Relaxed crystal structures

ZnHfO3 (R-3c), relaxed in r2SCAN+rVV10:
{"group": "R-3c", "cell": {"a": 5.313, "c": 14.37}, "sites": [["Zn", "6a", 0, 0, 0.25], ["Hf", "6b", 0, 0, 0], ["O", "18e", 0.3597, 0, 0.25]]}

NaPaO3 (R-3c), relaxed in r2SCAN+rVV10:
{"group": "R-3c", "cell": {"a": 5.854, "c": 14.804}, "sites": [["Na", "6a", 0, 0, 0.25], ["Pa", "6b", 0, 0, 0], ["O", "18e", 0.3971, 0, 0.25]]}

ZnTiO3 (R-3c), relaxed in r2SCAN+rVV10:
{"group": "R-3c", "cell": {"a": 5.115, "c": 13.447}, "sites": [["Zn", "6a", 0, 0, 0.25], ["Ti", "6b", 0, 0, 0], ["O", "18e", 0.3759, 0, 0.25]]}

ZnZrO3 (R-3c), relaxed in r2SCAN+rVV10:
{"group": "R-3c", "cell": {"a": 5.34, "c": 14.5}, "sites": [["Zn", "6a", 0, 0, 0.25], ["Zr", "6b", 0, 0, 0], ["O", "18e", 0.3574, 0, 0.25]]}

BeTiO3 (R-3c), relaxed in r2SCAN+rVV10:
{"group": "R-3c", "cell": {"a": 4.745, "c": 13.822}, "sites": [["Be", "6a", 0, 0, 0.25], ["Ti", "6b", 0, 0, 0], ["O", "18e", 0.3289, 0, 0.25]]}

SbBO3 (R-3c), relaxed in r2SCAN:
{"group": "R-3c", "cell": {"a": 5.02, "c": 16.889}, "sites": [["B", "6a", 0, 0, 0.25], ["Sb", "6b", 0, 0, 0], ["O", "18e", 0.275, 0, 0.25]]}

AcScO3 (R-3c), relaxed in r2SCAN+rVV10:
{"group": "R-3c", "cell": {"a": 5.827, "c": 14.008}, "sites": [["Ac", "6a", 0, 0, 0.25], ["Sc", "6b", 0, 0, 0], ["O", "18e", 0.4297, 0, 0.25]]}

MgTiO3 (R-3c), relaxed in r2SCAN:
{"group": "R-3c", "cell": {"a": 5.175, "c": 13.221}, "sites": [["Mg", "6a", 0, 0, 0.25], ["Ti", "6b", 0, 0, 0], ["O", "18e", 0.3817, 0, 0.25]]}

CaZrO3 (R-3c), relaxed in r2SCAN+rVV10:
{"group": "R-3c", "cell": {"a": 5.697, "c": 13.939}, "sites": [["Ca", "6a", 0, 0, 0.25], ["Zr", "6b", 0, 0, 0], ["O", "18e", 0.4026, 0, 0.25]]}
